Relaxed structures from a DFT study of these cases:
- an O vacancy near the interface of amorphous Al2O3 on amorphous InGaZnO4
- an O vacancy with added 2 H near the interface of amorphous Al2O3 on amorphous InGaZnO4

They can include metastable forms and reference structures, such as a clean host or a free molecule. Learned potentials proposed many of the starting structures, and made any amorphous part.

A periodic cell (Al52Ga20H2In20O157Zn20, charge +2), relaxed in r2SCAN:
271
Lattice="11 0 0 0 11 0 0 0 25.6374" pbc="T T T"
O 0.452 9.955 0.025
Ga 8.329 3.644 0.12
O 7.474 9.502 0.174
H 8.646 6.11 0.412
In 2.574 3.902 0.474
O 5.708 7.092 0.566
Zn 3.561 0.553 0.74
Zn 6.94 0.176 0.845
O 8.998 5.366 0.927
In 9.392 8.913 0.854
O 1.403 7.775 0.973
Ga 5.664 5.226 1.12
In 3.626 7.507 1.081
O 5.772 3.198 1.174
O 3.809 5.376 1.306
In 0.141 6.162 1.411
O 0.322 0.917 1.627
O 9.075 2.817 1.565
Zn 10.99 2.854 1.582
O 3.324 9.777 1.562
O 3.022 2.211 1.684
Zn 1.421 9.737 1.778
O 0.904 4.38 2.28
O 8.728 10.495 2.325
O 5.708 0.276 2.379
Ga 5.79 2.112 2.602
O 9.642 7.38 2.606
O 6.406 5.527 2.872
Ga 10.278 0.227 2.976
O 4.32 7.683 3.078
Zn 8.411 5.88 3.162
O 0.365 9.696 3.434
Ga 2.825 2.035 3.491
Zn 8.875 2.871 3.493
In 4.233 9.863 3.491
O 1.084 6.705 3.563
O 7.227 1.997 3.725
O 4.595 2.663 3.926
Zn 5.02 4.676 4.048
Ga 1.361 4.851 4.023
Ga 10.747 7.961 3.978
O 2.842 0.33 4.093
In 7.352 10.876 4.104
O 9.366 4.54 4.257
Zn 2.892 7.099 4.267
O 10.111 1.414 4.365
In 6.008 7.317 4.357
O 1.663 2.996 4.502
O 5.988 9.372 4.478
O 3.218 5.185 4.582
Zn 1.547 10.189 5.009
O 7.884 6.811 5.061
O 2.909 8.818 5.106
O 8.749 10.021 5.431
Ga 5.617 2.385 5.583
O 6.186 4.153 5.566
Zn 0.074 3.021 5.715
O 10.661 8.114 5.766
O 6.53 0.863 5.899
O 0.851 4.972 5.897
In 8.322 4.842 6.033
O 5.006 6.819 6.155
In 9.7 0.595 6.36
In 2.751 4.058 6.433
O 4.037 2.304 6.623
In 8.659 8.207 6.593
O 0.796 10.789 6.71
O 9.457 2.725 6.764
Zn 0.28 6.56 6.805
In 3.827 8.314 6.941
Zn 2.611 0.951 7.167
O 1.364 2.59 7.261
O 4.096 10.413 7.306
Zn 5.639 5.419 7.413
O 9.407 6.279 7.402
O 1.721 7.72 7.628
In 6.331 10.816 7.649
O 7.043 8.821 7.804
O 7.376 4.461 7.864
Ga 0.79 9.338 7.896
O 3.995 4.504 8.044
O 8.451 0.442 8.075
In 8.067 2.556 8.48
O 6.054 1.867 8.609
Ga 4.391 2.716 8.582
O 10.097 9.048 8.616
In 0.3 3.087 8.983
Zn 8.521 5.53 9.048
O 3.288 1.19 9.149
O 4.164 8.349 9.056
Ga 3.853 10.246 9.209
O 5.904 6.149 9.296
O 1.923 9.793 9.353
O 10.944 1.135 9.608
O 9.433 3.789 9.605
Zn 2.254 7.637 9.599
In 6.284 8.175 9.665
O 5.679 10.404 9.796
In 9.35 10.899 9.917
O 1.813 3.925 10.054
Ga 9.996 7.894 10.136
Zn 1.631 0.499 10.206
O 8.324 7.072 10.238
O 4.597 3.42 10.401
Ga 4.706 5.293 10.373
O 0.504 6.924 10.382
Zn 6.107 1.268 10.543
O 8.059 1.478 10.548
O 3.211 6.429 10.789
Ga 2.961 2.986 11.243
O 9.777 9.379 11.283
In 1.306 5.366 11.614
In 9.163 2.817 11.7
O 2.202 1.407 11.76
O 3.379 9.384 11.847
O 5.451 5.948 12.043
Zn 7.539 6.267 11.966
Ga 4.231 7.531 11.992
O 5.893 8.511 11.959
O 10.94 3.727 12.134
O 5.234 1.24 12.243
O 8.125 4.515 12.392
Zn 5.005 10.347 12.393
O 2.89 4.227 12.565
O 10.145 1.141 12.797
Ga 0.964 1.304 13.101
Ga 9.807 8.919 13.069
O 8.309 7.737 13.206
Ga 2.287 9.137 13.336
Zn 4.39 4.909 13.45
O 0.563 8.257 13.406
O 3.26 7.371 13.525
Ga 5.942 2.043 13.702
O 0.687 5.56 13.691
O 7.801 2.193 13.793
Ga 6.702 8.441 13.755
Al 10.994 3.985 13.884
O 1.494 10.758 13.941
O 5.889 3.843 14.049
Al 7.767 4.066 14.064
O 6.257 10.192 14.072
O 0.983 2.616 14.368
O 9.492 9.929 14.549
Al 0.694 6.97 14.646
In 9.322 1.06 14.787
O 9.486 3.893 14.839
O 7.466 5.582 15.041
O 3.089 9.24 15.144
O 5.743 7.619 15.223
Al 3.66 7.513 15.329
O 5.332 1.451 15.395
O 4.138 5.696 15.356
O 10.232 7.229 15.569
Al 1.901 10.436 15.672
Al 6.206 10.935 15.669
Al 5.835 5.663 15.838
O 1.991 6.772 15.79
O 3.058 3.386 15.864
Al 8.688 6.464 16.012
Al 9.827 8.962 15.995
Al 1.373 2.524 16.135
Al 2.486 5.042 16.115
O 7.857 0.281 16.228
O 2.201 0.986 16.347
O 8.209 8.216 16.348
Al 4.592 2.753 16.432
O 0.692 4.259 16.444
O 0.425 9.673 16.419
O 10.51 1.885 16.453
Al 9.846 3.603 16.694
O 5.748 4.088 16.811
O 5.556 9.768 16.821
Al 6.524 8.202 16.898
O 8.095 2.825 17.187
O 8.933 5.162 17.205
O 3.978 7.679 17.288
O 6.635 6.384 17.385
Al 7.307 4.326 17.625
Al 7.961 1.187 17.736
Al 4.178 9.324 17.812
O 2.703 10.156 17.768
O 4.252 1.912 17.939
O 2.603 5.21 17.883
Al 0.946 9.579 18.135
Al 2.605 1.031 18.185
O 1.512 2.528 18.154
Al 2.715 6.888 18.279
Al 1.131 4.322 18.505
O 6.503 0.619 18.597
O 10.248 3.487 18.601
O 1.354 7.931 18.569
O 6.807 8.517 18.686
O 10.193 9.08 18.662
O 9.304 0.821 18.82
Al 10.879 1.809 18.775
O 0.836 0.199 18.921
O 0.101 5.727 18.934
Al 7.238 6.794 19.111
Al 9.469 5.023 19.343
Al 10.688 7.413 19.309
O 7.489 4.689 19.361
O 8.943 6.806 19.411
Al 5.07 1.5 19.461
O 4.667 9.331 19.617
Al 6.446 10.086 19.556
Al 9.49 10.301 19.703
O 3.388 0.805 19.928
O 3.451 6.767 19.9
O 1.877 4.264 20.292
O 5.954 6.387 20.282
O 5.932 2.784 20.432
O 7.952 10.071 20.491
O 0.427 1.922 20.574
Al 4.816 7.724 20.577
Al 6.136 4.622 20.743
Al 0.962 0.203 20.791
O 2.032 9.728 20.845
O 5.665 0.265 20.877
Al 2.957 5.468 20.986
O 0.098 7.459 21.039
Al 3.756 10.354 21.002
O 9.739 4.777 21.15
O 10.397 10.419 21.172
Al 1.328 3.081 21.476
O 4.391 4.582 21.599
Al 6.529 1.656 21.737
Al 1.641 8.165 21.725
O 6.428 8.455 21.719
O 3.779 8.419 21.895
Al 0.128 5.838 21.969
O 1.968 6.38 22.13
O 8.22 2.186 22.203
Al 7.709 9.609 22.151
Al 8.756 3.918 22.336
O 7.167 4.76 22.275
H 6.309 7.713 22.345
O 2.728 2.453 22.431
O 1.071 0.388 22.61
O 0.626 4.125 22.684
O 3.922 10.948 22.782
Al 4.16 3.366 22.874
Al 10.665 10.227 22.937
O 9.124 9.086 23.045
O 7.097 0.07 23.084
O 5.594 2.321 23.107
Al 2.536 0.908 23.309
O 0.809 8.799 23.281
O 5.233 6.56 23.354
O 10.278 6.21 23.489
Al 4.246 7.955 23.518
Al 6.654 5.681 23.709
Al 8.427 1.276 23.763
Al 5.378 10.854 23.803
Al 9.366 7.575 23.944
O 9.955 0.488 24.145
O 9.277 3.771 24.078
O 7.669 7.086 24.233
O 5.43 9.13 24.185
Al 0.045 4.171 24.326
O 4.081 3.508 24.639
O 3.019 8.064 24.712
O 2.219 0.744 24.983
Al 5.691 2.628 25.035
Al 1.354 8.561 24.951
O 7.505 1.941 25.129
O 6.683 4.555 25.091
Al 6.562 8.19 25.177
O 5.211 0.817 25.274
O 0.47 2.668 25.263
Al 0.449 0.819 25.401
O 1.037 5.195 25.372

A periodic cell (Al52Ga20H2In20O157Zn20, charge +4), relaxed in HSE06:
271
Lattice="11 0 0 0 11 0 0 0 25.6374" pbc="T T T"
O 10.908 9.994 0.183
O 9.091 5.693 0.356
O 0.49 7.546 0.438
O 7.59 9.206 0.437
In 2.73 3.832 0.556
O 5.817 7.04 0.607
Zn 3.585 0.388 0.697
Ga 5.755 5.162 1.094
In 3.846 7.441 1.056
In 9.467 8.831 1.106
O 5.755 3.151 1.171
Zn 1.336 9.27 1.252
O 3.881 5.36 1.369
In 10.877 5.856 1.438
O 3.177 9.419 1.476
Zn 10.992 2.833 1.616
O 9.191 3.498 1.61
O 0.199 0.979 1.667
O 3.007 2.073 1.656
Zn 6.871 10.136 1.952
O 5.215 0.144 2.089
O 1.058 4.338 2.147
Ga 5.727 1.885 2.446
O 9.621 7.243 2.604
O 8.826 10.215 2.653
O 6.451 5.5 2.877
Ga 10.408 0.118 3.042
O 4.433 7.661 3.116
Zn 8.36 5.793 3.293
O 0.463 9.53 3.27
O 7.279 1.584 3.352
Zn 8.754 2.769 3.389
O 1.186 6.625 3.407
Ga 2.873 1.905 3.466
In 4.185 9.781 3.457
O 4.668 2.507 3.877
Ga 10.857 7.834 3.903
O 6.328 9.456 3.909
Zn 5.104 4.57 4.009
Ga 1.457 4.764 3.95
O 2.842 0.221 4.127
O 9.972 1.343 4.332
O 9.261 4.376 4.321
Zn 2.997 6.987 4.261
O 1.642 2.893 4.362
In 6.116 7.39 4.351
O 3.28 5.067 4.538
In 7.782 10.938 4.554
Zn 1.547 9.987 4.949
O 7.939 6.822 5.101
O 3.014 8.711 5.114
O 6.257 4.003 5.507
Ga 5.583 2.287 5.586
Zn 0.007 2.678 5.56
O 10.745 7.984 5.672
O 0.858 4.863 5.771
O 6.601 0.855 6.009
O 8.971 10.089 5.961
In 8.285 4.855 6.054
O 5.111 6.798 6.109
In 2.698 3.924 6.352
O 4.016 2.199 6.56
Zn 0.349 6.435 6.729
In 8.806 8.141 6.742
O 0.995 10.598 6.733
In 3.913 8.218 6.977
Zn 2.691 0.79 7.084
O 1.372 2.45 7.134
O 9.648 2.477 7.077
In 9.979 0.365 7.245
O 4.231 10.296 7.336
Zn 5.609 5.371 7.444
O 9.474 6.178 7.384
O 1.848 7.533 7.602
O 7.038 8.744 7.796
In 6.402 10.78 7.804
O 3.955 4.417 7.919
O 7.392 4.438 7.861
Ga 0.941 9.129 7.882
O 10.205 8.865 8.441
Ga 4.325 2.665 8.526
O 8.343 0.36 8.566
O 6.002 1.865 8.61
In 8.012 2.549 8.573
In 0.221 3.04 8.773
O 3.274 1.112 9.062
Zn 8.564 5.519 9.053
O 4.212 8.259 9.082
Ga 3.881 10.153 9.236
O 10.869 0.963 9.271
O 5.883 6.061 9.331
O 1.979 9.685 9.354
O 9.46 3.814 9.632
Zn 2.277 7.521 9.619
In 6.306 8.099 9.648
O 5.646 10.385 9.909
Zn 1.589 0.481 9.996
O 1.629 3.88 10.011
Ga 10 7.951 10.084
O 8.326 7.095 10.207
O 4.482 3.381 10.353
Ga 4.702 5.241 10.447
O 0.477 6.936 10.401
In 9.31 0.259 10.537
Zn 5.98 1.386 10.561
O 7.9 1.814 10.703
O 3.194 6.355 10.836
Ga 2.827 2.989 11.168
O 9.752 9.382 11.269
O 2.078 1.383 11.589
In 1.227 5.345 11.621
In 9.145 3.118 11.717
O 3.446 9.325 11.828
Zn 7.506 6.407 11.991
Ga 4.232 7.48 12.03
O 5.941 8.412 12.011
O 5.404 5.892 12.094
O 5.221 1.22 12.294
O 10.944 3.758 12.319
Zn 5.087 10.309 12.308
O 10.093 1.074 12.398
O 8.084 4.685 12.48
O 2.822 4.154 12.554
Ga 0.876 1.252 12.938
Ga 9.836 8.946 13.065
O 8.34 7.801 13.28
Ga 2.322 9.155 13.289
O 0.583 8.312 13.391
Zn 4.331 4.82 13.476
O 3.235 7.377 13.554
Ga 5.993 2.024 13.705
O 0.736 5.629 13.686
O 7.86 2.247 13.784
Ga 6.715 8.476 13.813
O 1.513 10.777 13.844
O 5.879 3.818 14.089
Al 0.063 4.053 14.101
Al 7.731 4.123 14.109
O 6.313 10.228 14.089
O 0.665 2.354 14.372
O 9.552 10.082 14.494
Al 0.743 7.041 14.632
In 9.374 1.2 14.805
O 9.427 3.93 14.883
O 7.438 5.629 15.09
O 3.097 9.281 15.106
Al 3.665 7.562 15.333
O 5.743 7.645 15.265
O 5.384 1.484 15.408
O 4.11 5.729 15.38
O 10.246 7.323 15.508
Al 1.904 10.478 15.581
Al 6.261 10.977 15.685
O 3.066 3.415 15.796
Al 5.809 5.75 15.871
Al 8.709 6.552 15.946
O 1.986 6.848 15.862
Al 9.832 9.051 15.913
O 0.69 4.298 15.982
Al 1.377 2.547 16.073
Al 2.438 5.065 16.076
O 7.903 0.413 16.229
O 2.2 1.013 16.286
O 8.226 8.301 16.305
Al 4.631 2.818 16.382
O 0.435 9.715 16.364
O 10.523 2.006 16.604
Al 9.842 3.733 16.694
O 5.755 4.171 16.845
O 5.599 9.8 16.816
Al 6.569 8.264 16.935
O 9.014 5.32 17.195
O 8.133 2.969 17.271
O 3.987 7.731 17.288
O 6.678 6.44 17.422
Al 7.343 4.494 17.617
O 2.723 10.179 17.73
Al 7.94 1.297 17.759
Al 4.218 9.386 17.815
O 4.27 1.95 17.882
O 2.406 5.269 17.879
O 1.567 2.655 18.022
Al 2.62 1.09 18.09
Al 0.948 9.646 18.064
Al 2.663 6.961 18.166
O 6.521 0.638 18.617
Al 10.907 1.905 18.574
O 10.414 3.74 18.567
O 1.291 7.965 18.582
O 6.87 8.57 18.714
O 10.214 9.204 18.695
O 0.887 0.298 18.752
O 9.336 0.991 18.784
Al 1.233 4.284 18.816
Al 7.29 6.86 19.142
Al 5.122 1.592 19.391
O 7.586 4.83 19.373
Al 10.692 7.573 19.409
Al 9.502 5.093 19.483
O 9.039 6.879 19.461
O 4.653 9.441 19.597
O 0.293 5.769 19.668
Al 6.471 10.077 19.717
Al 9.532 10.5 19.675
O 3.299 0.962 19.904
O 3.338 6.962 19.893
O 6.005 2.891 20.333
O 2.174 4.097 20.34
O 5.946 6.441 20.259
O 0.545 2.04 20.366
O 8.035 10.348 20.513
Al 1.17 0.317 20.578
Al 6.201 4.692 20.747
Al 4.992 7.88 20.682
O 2.197 9.788 20.752
O 5.591 0.448 20.86
Al 3.135 5.447 20.89
Al 3.859 10.57 20.937
O 10.582 10.617 21.031
O 0.215 7.863 21.12
Al 2.138 8.019 21.122
O 9.696 4.803 21.267
O 6.293 8.853 21.408
Al 1.547 2.871 21.507
O 4.506 4.624 21.573
Al 6.502 1.794 21.694
Al 0.324 5.601 21.701
O 2.005 6.314 21.919
O 3.771 8.239 21.965
Al 7.648 9.66 22.088
O 8.212 2.156 22.204
O 7.199 4.776 22.267
O 1.209 0.722 22.41
Al 8.723 3.875 22.371
O 2.922 2.468 22.577
O 0.733 4.013 22.576
Al 10.427 8.103 22.685
O 9.17 9.263 22.785
Al 10.715 10.724 22.762
O 3.942 10.864 22.757
Al 4.275 3.507 22.949
O 5.697 2.486 23.087
O 7.057 0.007 23.187
Al 2.637 0.878 23.393
O 10.899 6.566 23.354
O 5.141 6.358 23.488
O 0.574 9.244 23.487
Al 4.205 7.761 23.596
Al 6.713 5.756 23.683
Al 8.312 1.247 23.788
Al 5.362 10.722 23.837
O 9.438 3.884 24
O 9.976 0.701 24.053
O 7.734 7.102 24.131
Al 0.203 3.898 24.227
O 5.339 9.004 24.33
H 0.38 9.409 24.471
Al 1.223 6.789 24.597
O 4.155 3.58 24.698
O 2.851 7.479 24.708
O 2.067 0.441 24.982
Al 5.749 2.59 25.024
O 5.037 0.886 25.079
O 7.579 2.138 25.081
O 6.725 4.616 25.099
Al 6.677 8.06 25.123
O 1.185 5.092 25.152
H 8.841 6.28 25.242
O 0.576 2.586 25.304
Al 0.354 0.768 25.494
Ga 8.387 3.83 25.623

A periodic cell (Al52Ga20H2In20O157Zn20, charge +2), relaxed in HSE06:
271
Lattice="11 0 0 0 11 0 0 0 25.6374" pbc="T T T"
Ga 8.326 3.641 0.027
H 8.773 6.139 0.31
O 7.468 9.373 0.252
O 10.835 10.103 0.316
In 2.65 3.909 0.469
O 5.783 7.061 0.531
O 1.115 7.602 0.488
Zn 3.49 0.478 0.724
Zn 6.433 10.808 0.789
O 9.119 5.418 0.85
In 3.722 7.472 1
O 5.828 3.151 1.109
Ga 5.727 5.196 1.072
In 9.27 9.144 1.213
Zn 1.356 9.427 1.194
O 3.871 5.362 1.307
In 0.109 6.139 1.412
O 9.002 2.914 1.544
O 3.232 9.573 1.459
O 3.059 2.199 1.609
Zn 10.905 2.928 1.613
O 0.371 1.093 1.733
O 5.263 0.313 2.161
O 0.979 4.412 2.153
Ga 5.717 2.057 2.528
O 9.631 7.456 2.549
O 8.788 10.526 2.69
O 6.429 5.535 2.827
O 4.384 7.683 3.039
Ga 10.45 0.275 3.067
Zn 8.39 5.885 3.116
O 0.452 9.658 3.341
Ga 2.843 1.979 3.407
O 1.105 6.697 3.43
In 4.211 9.833 3.427
Zn 8.747 2.783 3.472
O 7.093 1.851 3.712
O 4.586 2.67 3.872
Ga 10.809 7.98 3.912
Zn 5.042 4.683 4.005
Ga 1.391 4.819 3.953
O 2.881 0.305 4.092
O 9.23 4.492 4.214
Zn 2.934 7.076 4.206
In 6.062 7.419 4.342
O 6.104 9.479 4.266
O 10.048 1.481 4.39
O 1.67 2.965 4.362
O 3.217 5.173 4.529
In 7.604 10.906 4.451
Zn 1.578 10.098 4.934
O 7.929 6.903 5.018
O 2.99 8.767 5.092
Ga 5.677 2.344 5.504
O 6.204 4.131 5.505
Zn 0.058 2.744 5.591
O 10.717 8.025 5.689
O 0.819 4.868 5.784
O 8.91 10.122 5.859
In 8.248 4.96 5.961
O 6.662 0.926 6.076
O 5.085 6.803 6.101
In 2.733 3.943 6.306
O 4.091 2.239 6.532
Zn 0.318 6.463 6.711
In 8.775 8.197 6.702
O 0.97 10.643 6.722
In 3.9 8.247 6.937
In 9.932 0.398 7.122
Zn 2.731 0.838 7.058
O 1.426 2.48 7.134
O 9.693 2.508 7.104
O 9.429 6.222 7.343
O 4.209 10.322 7.314
Zn 5.607 5.353 7.398
O 1.824 7.564 7.584
O 7.415 4.434 7.792
O 7.034 8.764 7.799
In 6.4 10.797 7.785
O 3.94 4.439 7.919
Ga 0.916 9.166 7.861
O 10.189 8.875 8.441
O 8.366 0.369 8.53
In 8.018 2.556 8.545
Ga 4.338 2.682 8.505
O 6.011 1.889 8.648
In 0.216 3.036 8.761
Zn 8.545 5.523 9.007
O 4.203 8.27 9.048
O 3.281 1.129 9.051
Ga 3.872 10.165 9.206
O 10.884 0.975 9.27
O 5.886 6.057 9.294
O 1.972 9.698 9.337
O 9.443 3.825 9.63
Zn 2.26 7.529 9.59
In 6.291 8.098 9.632
O 5.638 10.385 9.879
Zn 1.601 0.498 9.991
O 1.599 3.895 10.014
Ga 9.984 7.948 10.073
O 8.316 7.083 10.195
O 4.454 3.402 10.343
Ga 4.686 5.256 10.407
O 0.463 6.932 10.396
In 9.34 0.243 10.505
Zn 5.992 1.361 10.56
O 7.917 1.78 10.694
O 3.188 6.372 10.807
Ga 2.808 3.01 11.165
O 9.746 9.371 11.274
O 2.077 1.395 11.596
In 1.181 5.337 11.625
In 9.139 3.093 11.705
O 3.406 9.327 11.837
Zn 7.504 6.38 11.979
Ga 4.217 7.487 12.006
O 5.913 8.426 11.988
O 5.406 5.896 12.058
O 5.204 1.213 12.278
O 10.944 3.692 12.318
Zn 5.042 10.306 12.321
O 10.09 1.029 12.428
O 2.8 4.191 12.545
O 8.101 4.666 12.488
Ga 0.875 1.242 12.952
Ga 9.81 8.938 13.079
O 8.307 7.798 13.249
Ga 2.297 9.122 13.314
O 0.549 8.287 13.419
Zn 4.329 4.842 13.456
O 3.245 7.362 13.537
Ga 5.968 2.013 13.697
O 0.599 5.61 13.668
O 7.832 2.208 13.779
Ga 6.686 8.457 13.801
O 1.513 10.764 13.86
O 5.873 3.812 14.05
Al 0.031 4.008 14.111
Al 7.726 4.095 14.11
O 6.27 10.209 14.08
O 0.726 2.366 14.373
O 9.528 10.031 14.537
Al 0.662 6.998 14.649
In 9.326 1.142 14.816
O 9.406 3.84 14.902
O 7.444 5.606 15.085
O 3.07 9.246 15.123
Al 3.623 7.52 15.339
O 5.733 7.625 15.254
O 5.346 1.464 15.39
O 4.118 5.702 15.36
O 10.201 7.28 15.577
Al 1.895 10.465 15.607
Al 6.208 10.947 15.681
O 3.041 3.392 15.792
O 1.967 6.779 15.772
Al 5.811 5.728 15.863
Al 8.654 6.52 16.044
Al 9.822 9.021 15.987
Al 1.359 2.521 16.089
O 0.663 4.26 16.052
Al 2.447 5.051 16.089
O 7.852 0.346 16.235
O 2.186 1.003 16.318
O 8.194 8.285 16.343
Al 4.596 2.79 16.382
O 0.433 9.71 16.38
O 10.499 1.916 16.577
Al 9.793 3.62 16.727
O 5.734 4.135 16.812
O 5.543 9.774 16.807
Al 6.522 8.242 16.935
O 8.941 5.202 17.222
O 8.07 2.856 17.277
O 3.967 7.678 17.309
O 6.668 6.414 17.4
Al 7.289 4.384 17.634
O 2.721 10.193 17.73
Al 7.917 1.19 17.786
Al 4.18 9.338 17.826
O 4.266 1.942 17.883
O 2.512 5.217 17.867
Al 2.615 1.068 18.135
O 1.53 2.619 18.09
Al 0.982 9.611 18.087
Al 2.732 6.886 18.332
O 1.379 7.961 18.529
O 6.49 0.565 18.647
Al 10.875 1.824 18.643
O 10.299 3.555 18.595
O 10.225 9.113 18.622
Al 1.155 4.335 18.68
O 6.778 8.528 18.712
O 0.857 0.246 18.848
O 9.317 0.853 18.803
O 0.105 5.759 18.922
Al 7.241 6.83 19.149
Al 9.46 5.097 19.316
Al 10.735 7.459 19.283
Al 5.091 1.52 19.4
O 7.515 4.761 19.363
O 8.966 6.878 19.421
O 4.589 9.379 19.612
Al 9.527 10.336 19.676
Al 6.413 10 19.758
O 3.374 0.91 19.877
O 3.427 6.78 19.98
O 5.944 6.401 20.299
O 5.946 2.841 20.355
O 1.864 4.347 20.406
O 0.466 1.953 20.496
O 8.021 10.197 20.494
Al 0.978 0.226 20.727
Al 6.134 4.652 20.732
Al 4.882 7.799 20.682
O 2.087 9.789 20.786
O 5.603 0.365 20.892
Al 3.763 10.482 20.928
O 0.283 7.405 20.98
Al 2.987 5.526 21.125
O 10.481 10.349 21.117
O 9.725 4.876 21.162
O 6.245 8.783 21.438
Al 1.349 3.033 21.496
O 4.384 4.555 21.63
Al 6.532 1.728 21.661
Al 1.748 8.252 21.715
Al 0.172 5.818 21.905
O 3.676 8.331 21.951
Al 7.665 9.559 22.074
O 8.236 2.173 22.154
O 7.191 4.707 22.232
Al 8.782 3.893 22.294
O 1.976 6.354 22.377
O 1.068 0.401 22.538
O 2.696 2.429 22.524
O 0.562 4.089 22.634
O 3.867 10.925 22.751
Al 4.161 3.326 22.882
Al 10.746 10.178 22.91
O 9.124 9.086 22.971
O 7.103 0.003 23.075
O 5.598 2.304 23.053
O 5.298 6.494 23.333
O 0.899 8.731 23.285
Al 2.476 0.831 23.366
O 10.624 6.442 23.548
Al 4.303 7.848 23.498
Al 6.719 5.661 23.637
Al 8.402 1.187 23.68
Al 5.373 10.797 23.655
Al 9.409 7.629 23.869
O 9.97 0.51 24.036
O 9.315 3.955 24.028
O 7.757 7.051 24.13
O 5.409 9.091 24.201
Al 0.097 4.078 24.296
Al 1.354 7.091 24.321
O 4.123 3.458 24.64
O 3.076 7.513 24.645
O 2.044 0.552 25.021
O 7.529 2.018 24.963
Al 5.731 2.557 24.978
O 5.186 0.748 25.146
O 6.744 4.612 25.084
O 1.202 5.22 25.128
Al 6.605 8.09 25.067
O 0.432 2.668 25.287
Al 0.295 0.814 25.506
H 9.662 7.832 25.491
